Relaxed surfaces of LaTiN2 (P4/nmm)

Miller indices refer to the conventional cell with roughly a = 3.8 Å, c = 7.7 Å. A slab's termination, or an adsorbate's site, needn't be the most stable one. Unless it was free, the lattice is the bulk crystal's, which may come from another functional.

A (001) slab with H added as an adsorbate (1 H, 16 La, 32 N and 16 Ti atoms), relaxed in r2SCAN with the first 32 atoms held:
65
Lattice="7.6788 0 0 0 7.6788 0 0 0 28.8448" pbc="T T F"
La 2.869 2.863 6.578
La 6.708 2.863 6.578
La 2.869 6.703 6.578
La 6.708 6.703 6.578
N 0.949 0.944 6.764
N 4.788 0.944 6.764
N 0.949 4.783 6.764
N 4.788 4.783 6.764
Ti 0.949 0.944 8.642
Ti 4.788 0.944 8.642
Ti 0.949 4.783 8.642
Ti 4.788 4.783 8.642
N 2.868 0.944 9.247
N 6.707 0.944 9.247
N 0.948 2.863 9.247
N 4.787 2.863 9.247
N 2.868 4.783 9.247
N 6.707 4.783 9.247
N 0.948 6.703 9.247
N 4.787 6.703 9.247
Ti 2.867 2.863 9.933
Ti 6.707 2.863 9.933
Ti 2.867 6.703 9.933
Ti 6.707 6.703 9.933
N 2.867 2.863 11.833
N 6.707 2.863 11.833
N 2.867 6.703 11.833
N 6.707 6.703 11.833
La 0.948 0.944 11.995
La 4.787 0.944 11.995
La 0.948 4.783 11.995
La 4.787 4.783 11.995
La 2.79 2.798 14.41
La 6.78 2.944 14.405
La 6.632 6.623 14.403
La 2.943 6.768 14.411
N 0.81 0.788 14.482
N 4.923 1.098 14.484
N 4.62 4.638 14.458
N 1.114 4.928 14.458
Ti 0.892 0.881 16.401
Ti 4.841 1.006 16.403
Ti 4.732 4.739 16.386
Ti 1.002 4.827 16.388
N 0.957 2.848 16.65
N 6.706 4.782 16.586
N 2.866 0.943 16.736
N 4.777 6.717 16.653
N 4.773 2.877 17.518
N 2.868 4.784 17.517
N 0.96 6.69 17.524
N 6.706 0.942 17.558
Ti 2.8 2.807 17.718
Ti 6.771 2.948 17.663
Ti 6.642 6.614 17.66
Ti 2.933 6.761 17.722
N 6.964 3.185 19.492
N 6.421 6.389 19.488
N 2.491 2.69 19.559
La 4.719 4.682 19.622
La 1.018 4.861 19.628
N 3.222 6.904 19.562
La 0.794 1.001 19.74
La 4.995 0.854 19.751
H 6.742 0.926 21.342

A (001) slab with H added as an adsorbate (1 H, 16 La, 32 N and 16 Ti atoms), relaxed in r2SCAN with the first 32 atoms held:
65
Lattice="7.6788 0 0 0 7.6788 0 0 0 28.8448" pbc="T T F"
La 2.869 2.863 6.578
La 6.708 2.863 6.578
La 2.869 6.703 6.578
La 6.708 6.703 6.578
N 0.949 0.944 6.764
N 4.788 0.944 6.764
N 0.949 4.783 6.764
N 4.788 4.783 6.764
Ti 0.949 0.944 8.642
Ti 4.788 0.944 8.642
Ti 0.949 4.783 8.642
Ti 4.788 4.783 8.642
N 2.868 0.944 9.247
N 6.707 0.944 9.247
N 0.948 2.863 9.247
N 4.787 2.863 9.247
N 2.868 4.783 9.247
N 6.707 4.783 9.247
N 0.948 6.703 9.247
N 4.787 6.703 9.247
Ti 2.867 2.863 9.933
Ti 6.707 2.863 9.933
Ti 2.867 6.703 9.933
Ti 6.707 6.703 9.933
N 2.867 2.863 11.833
N 6.707 2.863 11.833
N 2.867 6.703 11.833
N 6.707 6.703 11.833
La 0.948 0.944 11.995
La 4.787 0.944 11.995
La 0.948 4.783 11.995
La 4.787 4.783 11.995
La 2.793 2.783 14.403
La 6.778 2.93 14.413
La 6.626 6.637 14.41
La 2.941 6.785 14.407
N 0.779 0.798 14.456
N 4.955 1.089 14.461
N 4.643 4.624 14.477
N 1.086 4.934 14.483
Ti 0.893 0.897 16.382
Ti 4.843 0.987 16.394
Ti 4.724 4.721 16.398
Ti 0.997 4.842 16.401
N 2.865 0.937 16.585
N 4.793 6.685 16.645
N 0.937 2.873 16.661
N 6.699 4.776 16.717
N 6.708 0.949 17.533
N 4.795 2.852 17.53
N 0.927 6.711 17.495
N 2.864 4.777 17.565
Ti 2.802 2.769 17.656
Ti 6.771 2.925 17.728
Ti 6.634 6.645 17.709
Ti 2.927 6.78 17.671
N 2.536 2.557 19.48
N 3.016 7.081 19.502
La 0.9 0.789 19.617
La 4.849 0.962 19.64
N 6.975 3.176 19.565
N 6.299 6.554 19.551
La 4.799 4.709 19.739
La 1.263 4.675 19.768
H 3.047 4.704 21.32

A (001) slab (16 La, 32 N and 16 Ti atoms), relaxed in r2SCAN with the first 32 atoms held:
64
Lattice="7.6788 0 0 0 7.6788 0 0 0 28.8448" pbc="T T F"
La 2.869 2.863 6.578
La 6.708 2.863 6.578
La 2.869 6.703 6.578
La 6.708 6.703 6.578
N 0.949 0.944 6.764
N 4.788 0.944 6.764
N 0.949 4.783 6.764
N 4.788 4.783 6.764
Ti 0.949 0.944 8.642
Ti 4.788 0.944 8.642
Ti 0.949 4.783 8.642
Ti 4.788 4.783 8.642
N 2.868 0.944 9.247
N 6.707 0.944 9.247
N 0.948 2.863 9.247
N 4.787 2.863 9.247
N 2.868 4.783 9.247
N 6.707 4.783 9.247
N 0.948 6.703 9.247
N 4.787 6.703 9.247
Ti 2.867 2.863 9.933
Ti 6.707 2.863 9.933
Ti 2.867 6.703 9.933
Ti 6.707 6.703 9.933
N 2.867 2.863 11.833
N 6.707 2.863 11.833
N 2.867 6.703 11.833
N 6.707 6.703 11.833
La 0.948 0.944 11.995
La 4.787 0.944 11.995
La 0.948 4.783 11.995
La 4.787 4.783 11.995
La 2.788 2.787 14.413
La 6.783 2.943 14.413
La 6.627 6.627 14.412
La 2.943 6.783 14.413
N 0.79 0.783 14.461
N 4.946 1.101 14.461
N 4.631 4.623 14.461
N 1.107 4.94 14.461
Ti 0.892 0.889 16.392
Ti 4.841 0.998 16.392
Ti 4.732 4.728 16.392
Ti 1.001 4.837 16.392
N 2.869 0.936 16.627
N 0.953 2.861 16.626
N 6.708 4.776 16.628
N 4.793 6.7 16.627
N 6.714 0.946 17.536
N 4.783 2.855 17.537
N 2.875 4.786 17.534
N 0.944 6.694 17.537
Ti 2.795 2.792 17.686
Ti 6.777 2.934 17.687
Ti 6.635 6.631 17.687
Ti 2.938 6.773 17.686
N 2.502 2.656 19.529
N 6.912 3.227 19.53
N 6.343 6.496 19.53
N 3.073 7.065 19.529
La 0.964 0.806 19.657
La 4.922 0.926 19.657
La 4.803 4.647 19.658
La 1.082 4.765 19.658

A (001) slab with OH added as an adsorbate (1 H, 16 La, 32 N, 1 O and 16 Ti atoms), relaxed in r2SCAN with the first 32 atoms held:
66
Lattice="7.6788 0 0 0 7.6788 0 0 0 28.8448" pbc="T T F"
La 2.869 2.863 6.578
La 6.708 2.863 6.578
La 2.869 6.703 6.578
La 6.708 6.703 6.578
N 0.949 0.944 6.764
N 4.788 0.944 6.764
N 0.949 4.783 6.764
N 4.788 4.783 6.764
Ti 0.949 0.944 8.642
Ti 4.788 0.944 8.642
Ti 0.949 4.783 8.642
Ti 4.788 4.783 8.642
N 2.868 0.944 9.247
N 6.707 0.944 9.247
N 0.948 2.863 9.247
N 4.787 2.863 9.247
N 2.868 4.783 9.247
N 6.707 4.783 9.247
N 0.948 6.703 9.247
N 4.787 6.703 9.247
Ti 2.867 2.863 9.933
Ti 6.707 2.863 9.933
Ti 2.867 6.703 9.933
Ti 6.707 6.703 9.933
N 2.867 2.863 11.833
N 6.707 2.863 11.833
N 2.867 6.703 11.833
N 6.707 6.703 11.833
La 0.948 0.944 11.995
La 4.787 0.944 11.995
La 0.948 4.783 11.995
La 4.787 4.783 11.995
La 2.935 2.798 14.411
La 6.637 2.942 14.404
La 6.784 6.624 14.406
La 2.786 6.767 14.408
N 4.928 0.795 14.483
N 0.805 1.102 14.481
N 1.114 4.641 14.463
N 4.62 4.928 14.457
Ti 4.838 0.887 16.399
Ti 0.89 1.001 16.401
Ti 1.004 4.741 16.396
Ti 4.738 4.829 16.379
N 6.705 4.786 16.59
N 0.958 6.721 16.649
N 2.866 0.952 16.717
N 4.785 2.854 16.668
N 0.959 2.88 17.512
N 2.878 4.78 17.522
N 4.775 6.696 17.481
N 6.705 0.949 17.582
Ti 2.935 2.804 17.719
Ti 6.65 2.95 17.669
Ti 6.773 6.625 17.676
Ti 2.802 6.76 17.706
N 6.403 3.209 19.485
N 6.855 6.321 19.501
N 3.149 2.557 19.551
La 0.997 4.76 19.643
La 4.733 4.915 19.622
N 2.503 6.863 19.552
La 0.976 1.018 19.764
La 5.075 1.003 19.757
O 6.856 0.99 21.414
H 6.848 1.817 21.912
